Relaxed structures from a DFT study of these cases:
- bis(ethylcyclopentadienyl)ruthenium adsorbed on a full inhibitor layer of benzenethiol (bound by PhSH → C6H5S* + ½ H2; 5.4 per nm²) on bare Cu(111)
- the reaction [C6H5S]* + Ru(EtCp)2 → EtCp* + [C6H5S]Ru(EtCp) (Ru(EtCp)2 = bis(ethylcyclopentadienyl)ruthenium) at a full inhibitor layer of benzenethiol (bound by PhSH → C6H5S* + ½ H2; 5.4 per nm²) on bare Cu(111)
- the reaction Ru(EtCp)2 → Ru(EtCp)* + EtCp* (Ru(EtCp)2 = bis(ethylcyclopentadienyl)ruthenium) at a full inhibitor layer of benzenethiol (bound by PhSH → C6H5S* + ½ H2; 5.4 per nm²) on bare Cu(111)
- bis(ethylcyclopentadienyl)ruthenium adsorbed on a full inhibitor layer of benzenethiol (bound by PhSH → C6H5S* + ½ H2; 5.4 per nm²), less one molecule per cell, on bare Cu(111)
- the reaction Ru(EtCp)2 → C14H17Ru* + H* (by C-H scission; Ru(EtCp)2 = bis(ethylcyclopentadienyl)ruthenium) at a full inhibitor layer of benzenethiol (bound by PhSH → C6H5S* + ½ H2; 5.4 per nm²), less one molecule per cell, on bare Cu(111)
- the reaction [C6H5S]* + Ru(EtCp)2 → EtCp* + [C6H5S]Ru(EtCp) (Ru(EtCp)2 = bis(ethylcyclopentadienyl)ruthenium) at a full inhibitor layer of benzenethiol (bound by PhSH → C6H5S* + ½ H2; 5.4 per nm²), less one molecule per cell, on bare Cu(111)
- the reaction Ru(EtCp)2 → Ru(EtCp)* + EtCp* (Ru(EtCp)2 = bis(ethylcyclopentadienyl)ruthenium) at a full inhibitor layer of benzenethiol (bound by PhSH → C6H5S* + ½ H2; 5.4 per nm²), less one molecule per cell, on bare Cu(111)

They can include metastable forms and reference structures, such as a clean host or a free molecule. Learned potentials proposed many of the starting structures, and made any amorphous part.

A slab (C62Cu108H58RuS8), relaxed in r2SCAN+rVV10 with the first 54 atoms held:
237
Lattice="13.0813 0 0 -6.5407 11.3288 0 0 0 32.5" pbc="T T F"
Cu 2.907 0 6
Cu 7.267 0 6
Cu 11.628 0 6
Cu 0.727 1.259 6
Cu 5.087 1.259 6
Cu 9.448 1.259 6
Cu -1.454 2.518 6
Cu 2.907 2.518 6
Cu 7.267 2.518 6
Cu 0.727 3.776 6
Cu 5.087 3.776 6
Cu 9.448 3.776 6
Cu -1.454 5.035 6
Cu 2.907 5.035 6
Cu 7.267 5.035 6
Cu -3.634 6.294 6
Cu 0.727 6.294 6
Cu 5.087 6.294 6
Cu -1.454 7.553 6
Cu 2.907 7.553 6
Cu 7.267 7.553 6
Cu -3.634 8.811 6
Cu 0.727 8.811 6
Cu 5.087 8.811 6
Cu -5.814 10.07 6
Cu -1.453 10.07 6
Cu 2.907 10.07 6
Cu 1.454 0 8.056
Cu 5.814 0 8.056
Cu 10.174 0 8.056
Cu -0.727 1.259 8.056
Cu 3.634 1.259 8.056
Cu 7.994 1.259 8.056
Cu 1.454 2.518 8.056
Cu 5.814 2.518 8.056
Cu 10.174 2.518 8.056
Cu -0.727 3.776 8.056
Cu 3.634 3.776 8.056
Cu 7.994 3.776 8.056
Cu -2.907 5.035 8.056
Cu 1.454 5.035 8.056
Cu 5.814 5.035 8.056
Cu -0.727 6.294 8.056
Cu 3.634 6.294 8.056
Cu 7.994 6.294 8.056
Cu -2.907 7.553 8.056
Cu 1.454 7.553 8.056
Cu 5.814 7.553 8.056
Cu -5.087 8.811 8.056
Cu -0.727 8.811 8.056
Cu 3.634 8.811 8.056
Cu -2.907 10.07 8.056
Cu 1.454 10.07 8.056
Cu 5.814 10.07 8.056
Cu 2.177 1.235 10.123
Cu 10.889 1.243 10.097
Cu 6.522 1.258 10.136
Cu 0.003 2.509 10.119
Cu 4.345 2.512 10.095
Cu 8.711 2.502 10.11
Cu 2.184 3.754 10.118
Cu 6.539 3.761 10.096
Cu 10.893 3.752 10.108
Cu 0.005 5.017 10.08
Cu 4.352 5.024 10.137
Cu 8.715 5.026 10.128
Cu -2.193 6.278 10.089
Cu 2.168 6.266 10.111
Cu 6.515 6.275 10.101
Cu -0.015 7.541 10.144
Cu 4.339 7.543 10.085
Cu 8.727 7.533 10.105
Cu -2.196 8.785 10.096
Cu 2.175 8.793 10.105
Cu 6.536 8.81 10.09
Cu -4.365 10.065 10.1
Cu -0.001 10.052 10.075
Cu 4.353 10.054 10.124
Cu -2.196 11.321 10.113
Cu 2.162 11.309 10.106
Cu 6.525 11.311 10.098
Cu 7.185 0.018 12.132
Cu 0.716 1.24 12.119
Cu 9.38 1.219 12.122
Cu 5.101 3.77 12.124
Cu 9.538 3.755 12.145
Cu -1.442 5.027 12.078
Cu 7.199 5.107 12.138
Cu 0.684 6.288 12.147
Cu 2.841 7.502 12.125
Cu 7.274 7.542 12.071
Cu -3.662 8.827 12.137
Cu 5.139 8.805 12.128
Cu -1.464 10.039 12.067
Cu 2.962 10.021 12.146
Cu 7.25 10.018 12.143
Cu 5.066 1.224 12.169
Cu -1.397 2.549 12.152
Cu 2.861 2.462 12.181
Cu 7.243 2.485 12.174
Cu 0.72 3.746 12.165
Cu 2.955 4.982 12.178
Cu 5.076 6.294 12.183
Cu 9.44 6.256 12.204
Cu -1.43 7.527 12.172
Cu 0.694 8.772 12.163
Cu -3.603 11.279 12.214
Cu 5.107 11.284 12.157
S 10.892 1.245 13.824
S 8.002 3.853 13.803
S 1.431 10.067 13.841
S 1.467 4.925 13.929
S -2.784 7.46 13.95
S 4.268 7.563 13.892
S 4.293 2.287 13.983
S -5.037 10.872 14.025
H 7.084 8.096 14.575
H -1.378 10.846 14.561
H 0.511 2.255 14.702
H -1.519 4.889 14.744
H 5.235 4.944 14.77
H 0.463 7.556 14.937
H 5.143 10.165 15.229
H 7.184 1.546 15.318
C 4.865 0 15.487
C 10.979 0.842 15.546
C 4.354 1.297 15.464
C 7.854 3.576 15.545
C 1.363 4.068 15.487
C -2.355 6.725 15.513
C 4.394 6.791 15.485
C 7.398 8.568 15.502
C 1.293 9.46 15.502
C -5.132 9.85 15.484
C 0.828 2.787 15.592
C -1.769 5.467 15.631
C 4.928 5.515 15.639
C 0.767 8.196 15.758
C 7.43 2.337 16.018
H 8.52 5.555 16.048
C 4.878 10.917 15.963
H 10.264 2.777 16.14
H 2.116 11.259 16.342
C 8.193 4.598 16.429
C 10.609 1.81 16.478
H 2.205 5.735 16.543
H 3.561 8.508 16.47
H 3.538 2.9 16.629
C 1.777 4.748 16.632
C 3.99 7.525 16.6
H -3.124 8.435 16.551
C 1.698 10.285 16.551
H 2.248 0.096 16.662
C 3.959 1.906 16.655
H 6.793 6.921 16.724
C -2.682 7.455 16.656
C 7.229 7.91 16.714
H -1.128 9.667 16.713
C -4.729 10.438 16.682
C -1.529 10.671 16.699
C 0.693 2.203 16.844
H 0.27 1.212 16.92
C -1.523 4.951 16.896
C 5.074 4.99 16.915
H -1.059 3.981 16.99
H 5.493 4.001 17.033
C 0.631 7.776 17.073
H 0.213 6.8 17.27
C 4.963 10.649 17.322
C 7.34 2.131 17.388
H 5.312 9.678 17.645
H 7.014 1.163 17.745
C 10.7 1.529 17.833
C 8.095 4.378 17.796
C 4.114 1.24 17.864
C 1.627 4.159 17.881
C -2.448 6.92 17.914
C 4.152 6.993 17.872
C 7.606 8.509 17.911
C -4.902 9.774 17.889
C 1.559 9.848 17.861
C -1.891 11.288 17.891
C 1.077 2.887 17.992
C -1.87 5.663 18.039
C 4.702 5.726 18.034
C 1.016 8.597 18.127
C 11.152 0.286 18.26
C 7.665 3.148 18.28
H 10.426 2.298 18.546
H 8.348 5.183 18.476
H 3.842 7.578 18.732
H 1.875 10.493 18.672
H 3.801 1.733 18.78
H 1.945 4.706 18.762
H -2.718 7.498 18.791
H 7.453 7.984 18.848
H -4.587 10.258 18.807
H -1.763 10.757 18.827
H 0.95 2.422 18.964
H -1.676 5.237 19.018
H 4.836 5.304 19.023
H 0.896 8.261 19.152
H 11.227 0.063 19.319
H 7.583 2.984 19.35
H 6.38 1.033 19.833
H 9.039 1.249 20.264
C 6.941 0.545 20.615
H 4.823 2.817 20.679
C 8.348 0.658 20.845
H 3.21 3.462 21.031
H -1.713 9.694 20.966
H 4.328 0.021 21.24
H 4.631 4.484 21.222
C 4.255 3.467 21.348
C -1.586 10.548 21.645
C -0.156 10.989 21.592
H 6.963 4.204 21.842
C 2.129 11.172 21.972
C 0.922 10.561 22.434
H 3.11 11.046 22.406
Ru 7.271 1.401 22.584
C 6.962 3.554 22.704
C 4.395 3.011 22.795
H 3.898 2.047 22.935
H -3.127 9.876 23.012
C -2.073 10.157 23.034
C 5.816 2.891 23.254
H 9.119 3.538 23.31
H 0.84 9.895 23.28
H 3.872 3.719 23.449
H -1.513 9.306 23.425
C 8.108 3.202 23.482
H -1.948 10.986 23.732
C 6.272 2.13 24.378
C 7.68 2.32 24.52
H 5.649 1.517 25.013
H 8.31 1.872 25.274

A slab (C62Cu108H58RuS8), relaxed in r2SCAN+rVV10 with the first 54 atoms held:
237
Lattice="13.0813 0 0 -6.5407 11.3288 0 0 0 32.5" pbc="T T F"
Cu 2.907 0 6
Cu 7.267 0 6
Cu 11.628 0 6
Cu 0.727 1.259 6
Cu 5.087 1.259 6
Cu 9.448 1.259 6
Cu -1.454 2.518 6
Cu 2.907 2.518 6
Cu 7.267 2.518 6
Cu 0.727 3.776 6
Cu 5.087 3.776 6
Cu 9.448 3.776 6
Cu -1.454 5.035 6
Cu 2.907 5.035 6
Cu 7.267 5.035 6
Cu -3.634 6.294 6
Cu 0.727 6.294 6
Cu 5.087 6.294 6
Cu -1.454 7.553 6
Cu 2.907 7.553 6
Cu 7.267 7.553 6
Cu -3.634 8.811 6
Cu 0.727 8.811 6
Cu 5.087 8.811 6
Cu -5.814 10.07 6
Cu -1.453 10.07 6
Cu 2.907 10.07 6
Cu 1.454 0 8.056
Cu 5.814 0 8.056
Cu 10.174 0 8.056
Cu -0.727 1.259 8.056
Cu 3.634 1.259 8.056
Cu 7.994 1.259 8.056
Cu 1.454 2.518 8.056
Cu 5.814 2.518 8.056
Cu 10.174 2.518 8.056
Cu -0.727 3.776 8.056
Cu 3.634 3.776 8.056
Cu 7.994 3.776 8.056
Cu -2.907 5.035 8.056
Cu 1.454 5.035 8.056
Cu 5.814 5.035 8.056
Cu -0.727 6.294 8.056
Cu 3.634 6.294 8.056
Cu 7.994 6.294 8.056
Cu -2.907 7.553 8.056
Cu 1.454 7.553 8.056
Cu 5.814 7.553 8.056
Cu -5.087 8.811 8.056
Cu -0.727 8.811 8.056
Cu 3.634 8.811 8.056
Cu -2.907 10.07 8.056
Cu 1.454 10.07 8.056
Cu 5.814 10.07 8.056
Cu 2.174 1.231 10.12
Cu 10.887 1.239 10.093
Cu 6.521 1.258 10.134
Cu 0.001 2.504 10.115
Cu 4.342 2.506 10.092
Cu 8.707 2.498 10.107
Cu 2.182 3.749 10.114
Cu 10.89 3.748 10.103
Cu 6.537 3.757 10.093
Cu 0.003 5.012 10.077
Cu 4.349 5.018 10.129
Cu 8.713 5.021 10.126
Cu -2.195 6.274 10.086
Cu 2.165 6.261 10.106
Cu 6.513 6.27 10.095
Cu -0.017 7.536 10.138
Cu 4.337 7.539 10.081
Cu 8.724 7.529 10.1
Cu -2.198 8.781 10.092
Cu 2.172 8.789 10.1
Cu 6.534 8.806 10.086
Cu -0.003 10.05 10.071
Cu -4.367 10.061 10.097
Cu 4.351 10.05 10.12
Cu -2.197 11.317 10.11
Cu 2.159 11.305 10.101
Cu 6.522 11.307 10.094
Cu 7.181 0.02 12.125
Cu 0.713 1.235 12.114
Cu 9.375 1.213 12.116
Cu -1.399 2.544 12.145
Cu 9.534 3.746 12.141
Cu 5.097 3.764 12.116
Cu -1.446 5.021 12.072
Cu 7.193 5.101 12.131
Cu 0.68 6.283 12.141
Cu 2.836 7.497 12.118
Cu 7.269 7.537 12.064
Cu -3.667 8.821 12.129
Cu 5.135 8.801 12.121
Cu -1.466 10.034 12.063
Cu 2.958 10.016 12.14
Cu 7.245 10.015 12.137
Cu 5.066 1.22 12.164
Cu 2.86 2.458 12.177
Cu 7.245 2.494 12.179
Cu 0.717 3.74 12.16
Cu 2.951 4.976 12.172
Cu 9.436 6.249 12.199
Cu 5.073 6.285 12.17
Cu -1.432 7.522 12.165
Cu 0.691 8.769 12.154
Cu -3.604 11.274 12.207
Cu 5.102 11.281 12.153
S 10.884 1.245 13.819
S 8.008 3.874 13.813
S 1.42 10.068 13.832
S 1.462 4.921 13.922
S -2.79 7.457 13.94
S 4.272 7.543 13.875
S 4.296 2.271 13.981
S -5.04 10.873 14.017
H 7.084 8.093 14.554
H -1.385 10.828 14.589
H 0.507 2.252 14.702
H -1.531 4.883 14.732
H 5.226 4.929 14.792
H 0.409 7.568 14.907
H 5.14 10.163 15.212
H 7.158 1.54 15.267
C 10.97 0.836 15.539
C 4.344 1.29 15.469
C 7.843 3.558 15.549
C 1.352 4.07 15.483
C -2.374 6.716 15.502
C 4.383 6.787 15.476
C 7.392 8.563 15.484
C 1.267 9.454 15.488
C -5.142 9.846 15.473
C -1.691 11.32 15.508
C 0.82 2.787 15.59
C -1.787 5.458 15.619
C 4.915 5.512 15.651
C 0.727 8.194 15.733
C 4.873 10.911 15.949
C 7.404 2.311 15.989
H 10.246 2.765 16.141
H 8.528 5.516 16.108
H 2.117 11.235 16.341
H 3.546 8.52 16.428
C 10.596 1.799 16.474
C 8.186 4.554 16.462
H 2.188 5.742 16.535
H -3.146 8.423 16.541
C 1.688 10.263 16.543
H 3.532 2.909 16.613
C 1.762 4.755 16.626
C -2.706 7.443 16.646
C 3.973 7.539 16.576
H 2.224 0.092 16.661
C 3.944 1.912 16.651
H 6.79 6.907 16.695
C 7.221 7.898 16.691
C -4.748 10.432 16.675
C -1.562 10.669 16.727
C 0.68 2.208 16.844
H -1.166 9.664 16.752
H 0.259 1.216 16.923
C -1.547 4.938 16.885
C 5.054 5.007 16.935
H -1.08 3.97 16.978
C 0.598 7.759 17.044
H 5.473 4.02 17.072
H 0.173 6.785 17.233
C 4.959 10.637 17.308
C 7.305 2.071 17.352
H 5.312 9.666 17.626
H 6.966 1.099 17.684
C 10.691 1.512 17.829
C 8.083 4.298 17.822
C 1.559 9.81 17.849
C 4.082 1.256 17.867
C 1.605 4.171 17.877
C -2.479 6.903 17.904
C 4.128 7.026 17.857
C 7.591 8.494 17.893
C -4.924 9.761 17.879
C -1.937 11.298 17.909
C 1.059 2.898 17.992
C -1.9 5.647 18.028
C 4.676 5.762 18.04
C 1.008 8.56 18.103
C 11.148 0.269 18.25
C 7.639 3.059 18.273
H 10.415 2.278 18.545
H 8.345 5.081 18.524
H 3.816 7.624 18.706
H 1.892 10.44 18.664
H 3.769 1.758 18.775
H 1.914 4.725 18.757
H -2.755 7.478 18.781
H 7.437 7.964 18.826
H -4.615 10.243 18.801
H -1.836 10.771 18.851
H 0.928 2.438 18.966
H -1.709 5.219 19.006
H 4.804 5.361 19.038
H 0.903 8.208 19.124
H 11.228 0.042 19.307
H 7.56 2.86 19.337
H 6.432 0.675 19.812
H 9.061 1.142 20.21
H -1.224 8.998 20.255
H 5.596 3.776 20.373
H 3.174 3.326 20.495
C 7.009 0.372 20.673
C 8.401 0.618 20.884
H 4.047 1.953 21.192
C 3.818 3.013 21.319
C 5.099 3.834 21.346
C -1.501 8.986 21.312
H -2.513 8.585 21.396
H -2.127 11.05 21.413
H 4.847 4.892 21.498
H 7.989 4.297 21.657
H -0.82 8.302 21.822
C -0.038 10.963 21.79
C -1.413 10.391 21.915
C 8.765 0.03 22.134
H 3.251 3.126 22.245
C 6.071 3.42 22.405
C 7.465 3.75 22.427
Ru 7.259 1.578 22.467
H 9.748 0.04 22.579
C 1.055 10.756 22.691
H -1.704 10.362 22.969
C 5.786 2.712 23.616
C 8.032 3.253 23.64
H 1 10.226 23.63
H 4.823 2.324 23.91
H 9.061 3.352 23.948
C 6.992 2.607 24.375
H 7.097 2.133 25.339

A slab (C48Cu108H40S8), relaxed in r2SCAN+rVV10 with the first 54 atoms held:
204
Lattice="13.0813 0 0 -6.5407 11.3288 0 0 0 27.5" pbc="T T F"
Cu 2.907 0 6
Cu 7.267 0 6
Cu 11.628 0 6
Cu 0.727 1.259 6
Cu 5.087 1.259 6
Cu 9.448 1.259 6
Cu -1.454 2.518 6
Cu 2.907 2.518 6
Cu 7.267 2.518 6
Cu 0.727 3.776 6
Cu 5.087 3.776 6
Cu 9.448 3.776 6
Cu -1.454 5.035 6
Cu 2.907 5.035 6
Cu 7.267 5.035 6
Cu -3.634 6.294 6
Cu 0.727 6.294 6
Cu 5.087 6.294 6
Cu -1.454 7.553 6
Cu 2.907 7.553 6
Cu 7.267 7.553 6
Cu -3.634 8.811 6
Cu 0.727 8.811 6
Cu 5.087 8.811 6
Cu -5.814 10.07 6
Cu -1.453 10.07 6
Cu 2.907 10.07 6
Cu 1.454 0 8.055
Cu 5.814 0 8.055
Cu 10.174 0 8.055
Cu -0.727 1.259 8.055
Cu 3.634 1.259 8.055
Cu 7.994 1.259 8.055
Cu 1.454 2.518 8.055
Cu 5.814 2.518 8.055
Cu 10.174 2.518 8.055
Cu -0.727 3.776 8.055
Cu 3.634 3.776 8.055
Cu 7.994 3.776 8.055
Cu -2.907 5.035 8.055
Cu 1.454 5.035 8.055
Cu 5.814 5.035 8.055
Cu -0.727 6.294 8.055
Cu 3.634 6.294 8.055
Cu 7.994 6.294 8.055
Cu -2.907 7.553 8.055
Cu 1.454 7.553 8.055
Cu 5.814 7.553 8.055
Cu -5.087 8.811 8.055
Cu -0.727 8.811 8.055
Cu 3.634 8.811 8.055
Cu -2.907 10.07 8.055
Cu 1.454 10.07 8.055
Cu 5.814 10.07 8.055
Cu 4.331 0.003 10.103
Cu 8.725 0.006 10.119
Cu 6.536 1.245 10.146
Cu 10.91 1.26 10.063
Cu -0.017 2.525 10.143
Cu 4.343 2.507 10.094
Cu 8.728 2.504 10.123
Cu 6.547 3.749 10.107
Cu 10.902 3.746 10.114
Cu 2.177 3.753 10.125
Cu 0.006 5.008 10.076
Cu 4.353 5.017 10.142
Cu 8.727 5.009 10.143
Cu -2.197 6.282 10.081
Cu 2.178 6.267 10.095
Cu 6.525 6.257 10.117
Cu -0.031 7.541 10.096
Cu 4.355 7.537 10.085
Cu 8.722 7.531 10.102
Cu -2.203 8.79 10.083
Cu 2.188 8.796 10.096
Cu 6.536 8.817 10.096
Cu -4.369 10.067 10.093
Cu 0 10.078 10.07
Cu 4.341 10.056 10.127
Cu 6.535 11.321 10.093
Cu 2.138 1.243 10.156
Cu -1.437 5.046 12.037
Cu 9.546 1.267 12.122
Cu 5.117 3.762 12.125
Cu 0.674 6.321 12.093
Cu 2.832 7.517 12.116
Cu 7.27 7.543 12.072
Cu -3.668 8.848 12.113
Cu 0.694 8.792 12.069
Cu 5.126 8.83 12.125
Cu -1.456 10.052 12.054
Cu 5.073 11.289 12.092
Cu 5.089 1.215 12.156
Cu 0.606 1.299 12.176
Cu 7.291 2.431 12.171
Cu 2.839 2.46 12.176
Cu 9.594 3.74 12.171
Cu 0.714 3.793 12.177
Cu 2.952 4.992 12.177
Cu 7.223 5.082 12.174
Cu 9.446 6.246 12.182
Cu 5.086 6.295 12.191
Cu -1.439 7.562 12.17
Cu 2.888 10.021 12.183
Cu 7.247 10.044 12.166
Cu -3.612 11.3 12.187
Cu 0.692 11.263 12.191
S 11.492 1.761 13.482
S 8.026 3.774 13.834
S -2.856 7.472 13.925
S 4.264 7.592 13.886
S 4.325 2.32 13.959
S 1.499 5.013 13.979
S 1.992 11.027 14.024
S -4.918 10.822 14.061
H 0.853 8.264 14.287
H -1.302 10.874 14.489
H 1.082 2.209 14.576
H -1.459 4.963 14.645
H 7.035 8.132 14.652
H 5.486 10.514 14.809
H 5.235 4.995 14.861
C 11.286 1.178 15.14
C 1.053 8.692 15.27
C 5.003 0.037 15.43
C 4.505 1.339 15.433
C 1.583 9.973 15.39
C 1.262 2.743 15.502
C 1.571 4.098 15.479
C -1.65 5.553 15.538
C -2.286 6.788 15.452
C 4.405 6.877 15.503
C -4.99 9.801 15.514
C 5.141 11.226 15.549
H 7.215 1.659 15.645
C 7.896 3.696 15.603
C 7.426 8.575 15.564
C 4.937 5.605 15.708
H 10.343 3.01 15.774
H 8.551 5.723 15.853
C 10.74 2.055 16.093
C 7.492 2.522 16.237
H 0.353 6.961 16.289
C 8.263 4.811 16.357
C 0.778 7.947 16.405
H 3.601 8.639 16.421
H -3.008 8.486 16.529
C 4.204 1.953 16.649
H 3.818 2.961 16.646
C -2.521 7.527 16.612
C 4.018 7.657 16.593
H -0.938 9.701 16.619
C -1.322 10.71 16.633
H 1.094 0.975 16.692
C 1.213 2.05 16.712
C 1.878 4.753 16.69
H 2.187 5.788 16.667
C -4.465 10.329 16.697
C 1.835 10.487 16.665
H -3.874 11.228 16.651
H 8.772 0.159 16.752
H -0.657 4.191 16.822
C -1.237 5.11 16.783
H 6.73 6.992 16.813
C 7.244 7.94 16.785
C 5.124 10.878 16.894
C 5.104 5.14 17.006
H 5.546 4.167 17.164
H 5.502 9.909 17.193
C 10.617 1.666 17.45
Cu -0.624 2.391 17.463
C 7.47 2.471 17.626
C 8.243 4.746 17.742
C 1.037 8.455 17.674
C 4.945 0.002 17.847
C 4.425 1.29 17.849
C 1.57 9.732 17.799
C 11.163 0.428 17.858
C 1.394 2.735 17.945
C 1.77 4.094 17.897
C -1.47 5.828 17.947
C -2.129 7.048 17.851
C 4.181 7.176 17.885
C -4.682 9.706 17.919
C 7.697 8.51 17.971
H 7.158 1.554 18.11
H 10.049 2.288 18.133
C 4.734 5.919 18.098
H 8.527 5.622 18.313
C 7.846 3.576 18.383
H 0.819 7.855 18.551
H -2.327 7.644 18.736
H 3.88 7.798 18.721
H 4.205 1.797 18.783
H 1.998 4.626 18.814
H -4.27 10.153 18.819
H 1.773 10.153 18.779
H -1.406 10.805 18.777
H 11.104 0.125 18.897
H 1.483 2.173 18.869
H -1.125 5.449 18.902
H 7.517 8.008 18.915
H 4.884 5.544 19.105
H 7.825 3.526 19.467

A slab (C62Cu108H58RuS8), relaxed in r2SCAN+rVV10 with the first 54 atoms held:
237
Lattice="13.0813 0 0 -6.5407 11.3288 0 0 0 32.5" pbc="T T F"
Cu 2.907 0 6
Cu 7.267 0 6
Cu 11.628 0 6
Cu 0.727 1.259 6
Cu 5.087 1.259 6
Cu 9.448 1.259 6
Cu -1.454 2.518 6
Cu 2.907 2.518 6
Cu 7.267 2.518 6
Cu 0.727 3.776 6
Cu 5.087 3.776 6
Cu 9.448 3.776 6
Cu -1.454 5.035 6
Cu 2.907 5.035 6
Cu 7.267 5.035 6
Cu -3.634 6.294 6
Cu 0.727 6.294 6
Cu 5.087 6.294 6
Cu -1.454 7.553 6
Cu 2.907 7.553 6
Cu 7.267 7.553 6
Cu -3.634 8.811 6
Cu 0.727 8.811 6
Cu 5.087 8.811 6
Cu -5.814 10.07 6
Cu -1.453 10.07 6
Cu 2.907 10.07 6
Cu 1.454 0 8.056
Cu 5.814 0 8.056
Cu 10.174 0 8.056
Cu -0.727 1.259 8.056
Cu 3.634 1.259 8.056
Cu 7.994 1.259 8.056
Cu 1.454 2.518 8.056
Cu 5.814 2.518 8.056
Cu 10.174 2.518 8.056
Cu -0.727 3.776 8.056
Cu 3.634 3.776 8.056
Cu 7.994 3.776 8.056
Cu -2.907 5.035 8.056
Cu 1.454 5.035 8.056
Cu 5.814 5.035 8.056
Cu -0.727 6.294 8.056
Cu 3.634 6.294 8.056
Cu 7.994 6.294 8.056
Cu -2.907 7.553 8.056
Cu 1.454 7.553 8.056
Cu 5.814 7.553 8.056
Cu -5.087 8.811 8.056
Cu -0.727 8.811 8.056
Cu 3.634 8.811 8.056
Cu -2.907 10.07 8.056
Cu 1.454 10.07 8.056
Cu 5.814 10.07 8.056
Cu 4.339 0.002 10.109
Cu 2.152 1.241 10.144
Cu 6.521 1.27 10.138
Cu 10.904 1.257 10.068
Cu -0.023 2.517 10.132
Cu 4.336 2.509 10.097
Cu 8.726 2.5 10.119
Cu 10.904 3.743 10.115
Cu 2.174 3.75 10.123
Cu 6.543 3.759 10.098
Cu 0.001 5.01 10.071
Cu 4.345 5.02 10.137
Cu -2.192 6.283 10.083
Cu 2.171 6.265 10.1
Cu 6.519 6.26 10.114
Cu 4.347 7.534 10.086
Cu 8.729 7.524 10.106
Cu -0.019 7.562 10.139
Cu -2.198 8.788 10.097
Cu 2.175 8.787 10.099
Cu 6.542 8.806 10.089
Cu 4.357 10.049 10.106
Cu -4.365 10.062 10.097
Cu 0.001 10.066 10.074
Cu 2.174 11.318 10.111
Cu 6.538 11.313 10.081
Cu 8.73 5.002 10.156
Cu -1.438 5.04 12.038
Cu 7.202 0.034 12.121
Cu 9.476 1.201 12.122
Cu 0.642 1.268 12.123
Cu 0.694 3.762 12.148
Cu 5.097 3.761 12.108
Cu 0.679 6.308 12.104
Cu 2.84 7.491 12.122
Cu 7.274 7.53 12.07
Cu -3.67 8.833 12.129
Cu 5.134 8.795 12.117
Cu 2.977 10.005 12.121
Cu -1.467 10.058 12.057
Cu 5.093 11.284 12.081
Cu 5.069 1.233 12.176
Cu 2.841 2.456 12.194
Cu 7.289 2.494 12.182
Cu 9.623 3.688 12.181
Cu 2.939 4.975 12.182
Cu 7.204 5.083 12.162
Cu 9.449 6.232 12.198
Cu 5.075 6.283 12.199
Cu -1.426 7.554 12.184
Cu 0.711 8.813 12.182
Cu 7.24 10.024 12.153
Cu -3.625 11.292 12.199
S 11.302 1.662 13.506
S 8.051 3.85 13.849
S 4.236 7.532 13.923
S 1.531 10.18 13.858
S 4.286 2.219 14.032
S 1.437 4.934 13.964
S -2.809 7.449 13.95
S -4.978 10.723 14.082
H 0.894 2.133 14.471
H 6.978 7.995 14.603
H -1.411 10.735 14.554
H -1.446 4.912 14.69
H 5.135 4.883 14.806
H 0.528 7.609 14.84
H 5.313 10.385 14.782
C 11.068 1.031 15.138
H 7.116 1.561 15.343
C 1.076 2.632 15.416
C 1.42 3.976 15.439
C 4.37 1.194 15.487
C -2.362 6.697 15.49
C 4.299 6.738 15.509
C 7.327 8.439 15.531
C 1.33 9.502 15.481
C -5.11 9.677 15.514
C 4.943 11.079 15.529
C -1.676 11.218 15.491
C 7.809 3.58 15.585
C -1.728 5.46 15.585
C 4.824 5.458 15.672
C 0.805 8.228 15.688
H 10.168 2.869 15.803
C 10.536 1.899 16.105
C 7.355 2.347 16.051
H 8.514 5.538 16.117
H 2.089 11.284 16.391
H 0.881 0.827 16.535
C 8.153 4.588 16.487
H 3.481 8.46 16.493
C 1.009 1.9 16.601
C 3.897 7.472 16.627
H -3.181 8.35 16.567
C 1.69 10.296 16.57
C 4.023 1.79 16.7
H 3.638 2.798 16.694
C 1.723 4.588 16.671
H 2.053 5.617 16.679
H 6.616 6.831 16.742
C -2.708 7.386 16.655
C 7.114 7.788 16.74
H -1.122 9.54 16.686
C -4.63 10.198 16.719
C -1.506 10.549 16.695
H -4.054 11.107 16.703
C -1.457 4.95 16.844
H -0.902 4.016 16.902
C 4.932 10.717 16.871
C 4.977 4.941 16.951
C 0.629 7.771 16.986
H 5.414 3.961 17.071
H 0.202 6.792 17.144
H 5.33 9.752 17.161
C 7.23 2.138 17.418
C 10.409 1.491 17.453
Cu -0.8 2.149 17.488
C 10.956 0.249 17.845
H 6.879 1.178 17.77
C 4.199 1.116 17.902
C 1.219 2.533 17.855
C 1.605 3.89 17.854
C 8.023 4.368 17.851
C -2.458 6.841 17.904
C 4.053 6.944 17.901
C 7.525 8.348 17.945
C -4.864 9.552 17.924
C 1.515 9.824 17.863
C -1.823 11.156 17.906
C -1.829 5.607 18.01
H 9.853 2.112 18.146
C 4.606 5.679 18.07
C 0.976 8.56 18.077
C 7.552 3.146 18.322
H 8.28 5.165 18.54
H 1.786 10.457 18.702
H 3.948 1.617 18.832
H 1.318 1.934 18.757
H 1.848 4.389 18.786
H -2.754 7.391 18.791
H 3.748 7.534 18.759
H -4.469 9.986 18.836
H -1.67 10.617 18.836
H 7.326 7.834 18.879
H 4.361 11.277 18.883
H -1.622 5.171 18.98
H 4.753 5.267 19.063
H 0.821 8.189 19.085
H 7.434 2.98 19.388
H -1.014 3 19.553
H 6.53 10.733 19.655
H 2.283 0.634 20.378
H 0.399 5.544 20.363
H 9.685 2.165 20.537
C -1.282 2.913 20.601
C 6.375 10.762 20.724
H 1.508 3.323 20.803
H -3.603 9.593 20.956
H 4.287 9.98 20.963
C 10.541 2.478 21.117
H 1.925 5.75 21.228
C 0.915 5.34 21.303
C 2.213 0.266 21.407
C 5.191 10.361 21.414
H -2.325 10.743 21.37
C 0.95 3.837 21.592
C -3.346 10.436 21.602
C -0.421 3.252 21.694
C -5.738 11.19 21.689
Ru 12.118 1.143 21.827
H 2.496 1.099 22.057
H 0.387 5.876 22.095
C 10.612 2.548 22.542
H 1.491 3.649 22.524
H -3.37 10.079 22.634
C 5.417 10.538 22.814
C -1.17 3.026 22.895
C -6.34 11.047 22.982
H 9.823 2.287 23.23
H 4.713 10.323 23.603
H -0.804 3.19 23.898
H -5.866 11.285 23.923
